Relaxed surfaces of TmMnFe5Sn6 (Cmm2)

Miller indices refer to the conventional cell with roughly a = 5.4 Å, b = 9.4 Å, c = 9.0 Å. A slab's termination, or an adsorbate's site, needn't be the most stable one. Unless it was free, the lattice is the bulk crystal's, which may come from another functional.

A (001) slab (10 Fe, 2 Mn, 12 Sn and 2 Tm atoms, net moment 0.9 μB), relaxed in r2SCAN with the first 13 atoms held:
26
Lattice="5.4145 0 0 2.7073 4.7274 0 0 0 31.7856" pbc="T T F"
Sn 2.707 1.574 6.28
Sn 5.415 3.154 6.28
Sn 0 0 7.828
Fe 2.707 0 8.653
Fe 1.354 2.364 8.651
Fe 4.061 2.364 8.651
Tm 0 0 10.873
Sn 2.707 1.584 10.879
Sn 5.415 3.144 10.879
Mn 2.707 0 13.076
Fe 1.354 2.364 13.093
Fe 4.061 2.364 13.093
Sn 0 0 13.903
Sn 2.707 1.583 15.385
Sn 5.415 3.145 15.385
Sn 0 0 16.84
Fe 2.707 0 17.656
Fe 1.354 2.364 17.655
Fe 4.061 2.364 17.655
Tm 0 0 19.857
Sn 2.707 1.57 19.86
Sn 5.415 3.158 19.86
Fe 1.354 2.364 22.048
Fe 4.061 2.364 22.048
Mn 2.707 0 22.213
Sn 0 0 22.939

A (001) slab (10 Fe, 2 Mn, 12 Sn and 2 Tm atoms, net moment 0.8 μB), relaxed in r2SCAN with the first 13 atoms held:
26
Lattice="5.4145 0 0 2.7073 4.7274 0 0 0 31.7856" pbc="T T F"
Sn 0 0 6.343
Mn 2.707 0 7.077
Fe 1.354 2.364 7.239
Fe 4.061 2.364 7.239
Tm 0 0 9.427
Sn 2.707 1.568 9.427
Sn 5.415 3.16 9.427
Fe 2.707 0 11.63
Fe 1.354 2.364 11.629
Fe 4.061 2.364 11.629
Sn 0 0 12.441
Sn 2.707 1.582 13.903
Sn 5.415 3.145 13.903
Sn 0 0 15.358
Mn 2.707 0 16.223
Fe 1.354 2.364 16.208
Fe 4.061 2.364 16.208
Tm 0 0 18.329
Sn 2.707 1.581 18.436
Sn 5.415 3.147 18.436
Fe 2.707 0 20.654
Fe 1.354 2.364 20.654
Fe 4.061 2.364 20.654
Sn 0 0 21.407
Sn 2.707 1.574 23.017
Sn 5.415 3.154 23.017

A (001) slab with F added as an adsorbate (1 F, 30 Fe, 6 Mn, 36 Sn and 6 Tm atoms, net moment 3.7 μB), relaxed in r2SCAN with the first 39 atoms held:
79
Lattice="8.1218 4.7274 0 -8.1218 4.7274 0 0 0 31.7856" pbc="T T F"
Sn -5.415 3.154 6.28
Sn 0 3.154 6.28
Sn 5.415 3.154 6.28
Sn -5.415 6.301 6.28
Sn 0 6.301 6.28
Sn 5.415 6.301 6.28
Sn 0 0 7.828
Sn -2.707 4.727 7.828
Sn 2.707 4.727 7.828
Fe -4.061 2.364 8.651
Fe -1.354 2.364 8.651
Fe 1.354 2.364 8.651
Fe 4.061 2.364 8.651
Fe -5.415 4.727 8.653
Fe 0 4.727 8.653
Fe 5.415 4.727 8.653
Fe -1.354 7.091 8.651
Fe 1.354 7.091 8.651
Tm 0 0 10.873
Sn -2.707 1.584 10.879
Sn 2.707 1.584 10.879
Sn 0 3.144 10.879
Tm -2.707 4.727 10.873
Tm 2.707 4.727 10.873
Sn 0 6.311 10.879
Sn -2.707 7.871 10.879
Sn 2.707 7.871 10.879
Fe -4.061 2.364 13.093
Fe -1.354 2.364 13.093
Fe 1.354 2.364 13.093
Fe 4.061 2.364 13.093
Mn -5.415 4.727 13.076
Mn 0 4.727 13.076
Mn 5.415 4.727 13.076
Fe -1.354 7.091 13.093
Fe 1.354 7.091 13.093
Sn 0 0 13.903
Sn -2.707 4.727 13.903
Sn 2.707 4.727 13.903
Sn -2.707 1.579 15.385
Sn 2.706 1.58 15.379
Sn -0.002 3.139 15.381
Sn 0.001 6.308 15.379
Sn -2.707 7.868 15.381
Sn 2.709 7.867 15.381
Sn -2.707 4.717 16.844
Sn 2.708 4.719 16.842
Sn -0.001 9.446 16.842
Fe 1.349 2.358 17.644
Fe -5.414 4.72 17.642
Fe 0 4.72 17.642
Fe -4.059 7.078 17.642
Fe -1.356 7.078 17.642
Fe 1.359 7.086 17.644
Fe -1.358 2.351 17.654
Fe 5.415 4.727 17.653
Fe 4.066 7.078 17.654
Sn -5.407 3.156 19.84
Sn -0.008 3.156 19.84
Sn 5.415 3.158 19.836
Sn -5.423 6.29 19.837
Sn 0.008 6.29 19.837
Tm -2.707 4.723 19.865
Tm 2.714 4.725 19.855
Tm 8.116 4.725 19.855
Sn 5.415 6.299 19.88
Fe 1.327 2.312 22.011
Fe 4.031 2.394 21.988
Fe 1.381 7.04 22.011
Fe -1.324 7.121 21.988
Fe -1.247 2.371 22.112
Fe 3.954 7.099 22.112
Mn -5.359 4.711 22.161
Mn -0.055 4.711 22.161
Mn 5.415 4.674 22.24
Sn 2.585 4.6 22.929
Sn -2.707 4.966 22.948
Sn 0.122 9.327 22.929
F -2.707 1.69 23.438

A (001) slab (30 Fe, 6 Mn, 36 Sn and 6 Tm atoms, net moment 3.1 μB), relaxed in r2SCAN with the first 39 atoms held:
78
Lattice="8.1218 4.7274 0 -8.1218 4.7274 0 0 0 31.7856" pbc="T T F"
Sn -5.415 3.154 6.28
Sn 0 3.154 6.28
Sn 5.415 3.154 6.28
Sn -5.415 6.301 6.28
Sn 0 6.301 6.28
Sn 5.415 6.301 6.28
Sn 0 0 7.828
Sn -2.707 4.727 7.828
Sn 2.707 4.727 7.828
Fe -4.061 2.364 8.651
Fe -1.354 2.364 8.651
Fe 1.354 2.364 8.651
Fe 4.061 2.364 8.651
Fe -5.415 4.727 8.653
Fe 0 4.727 8.653
Fe 5.415 4.727 8.653
Fe -1.354 7.091 8.651
Fe 1.354 7.091 8.651
Tm 0 0 10.873
Sn -2.707 1.584 10.879
Sn 2.707 1.584 10.879
Sn 0 3.144 10.879
Tm -2.707 4.727 10.873
Tm 2.707 4.727 10.873
Sn 0 6.311 10.879
Sn -2.707 7.871 10.879
Sn 2.707 7.871 10.879
Fe -4.061 2.364 13.093
Fe -1.354 2.364 13.093
Fe 1.354 2.364 13.093
Fe 4.061 2.364 13.093
Mn -5.415 4.727 13.076
Mn 0 4.727 13.076
Mn 5.415 4.727 13.076
Fe -1.354 7.091 13.093
Fe 1.354 7.091 13.093
Sn 0 0 13.903
Sn -2.707 4.727 13.903
Sn 2.707 4.727 13.903
Sn -2.707 1.584 15.383
Sn 2.708 1.584 15.383
Sn 0 3.144 15.383
Sn 0 6.311 15.383
Sn -2.707 7.871 15.383
Sn 2.708 7.871 15.383
Sn 0 0 16.838
Sn -2.707 4.728 16.839
Sn 2.707 4.728 16.838
Fe -4.06 2.364 17.652
Fe -1.354 2.364 17.652
Fe 1.354 2.364 17.652
Fe 4.061 2.364 17.652
Fe -5.415 4.728 17.652
Fe 0 4.728 17.652
Fe 5.415 4.728 17.653
Fe -1.353 7.092 17.652
Fe 1.354 7.091 17.652
Tm -0.001 0 19.847
Tm -2.707 4.729 19.844
Tm 2.708 4.728 19.847
Sn -5.414 3.159 19.856
Sn 0 3.159 19.856
Sn 5.415 3.159 19.856
Sn -5.415 6.295 19.856
Sn 0.001 6.295 19.856
Sn 5.415 6.297 19.857
Fe -1.349 2.356 22.044
Fe 1.351 2.357 22.043
Fe -4.06 7.09 22.042
Fe -1.355 7.09 22.042
Fe 1.356 7.085 22.043
Fe 4.057 7.084 22.044
Mn -5.414 4.722 22.2
Mn -0.001 4.722 22.2
Mn 5.415 4.73 22.196
Sn -2.707 4.724 22.928
Sn 2.707 4.719 22.928
Sn 0 9.446 22.928
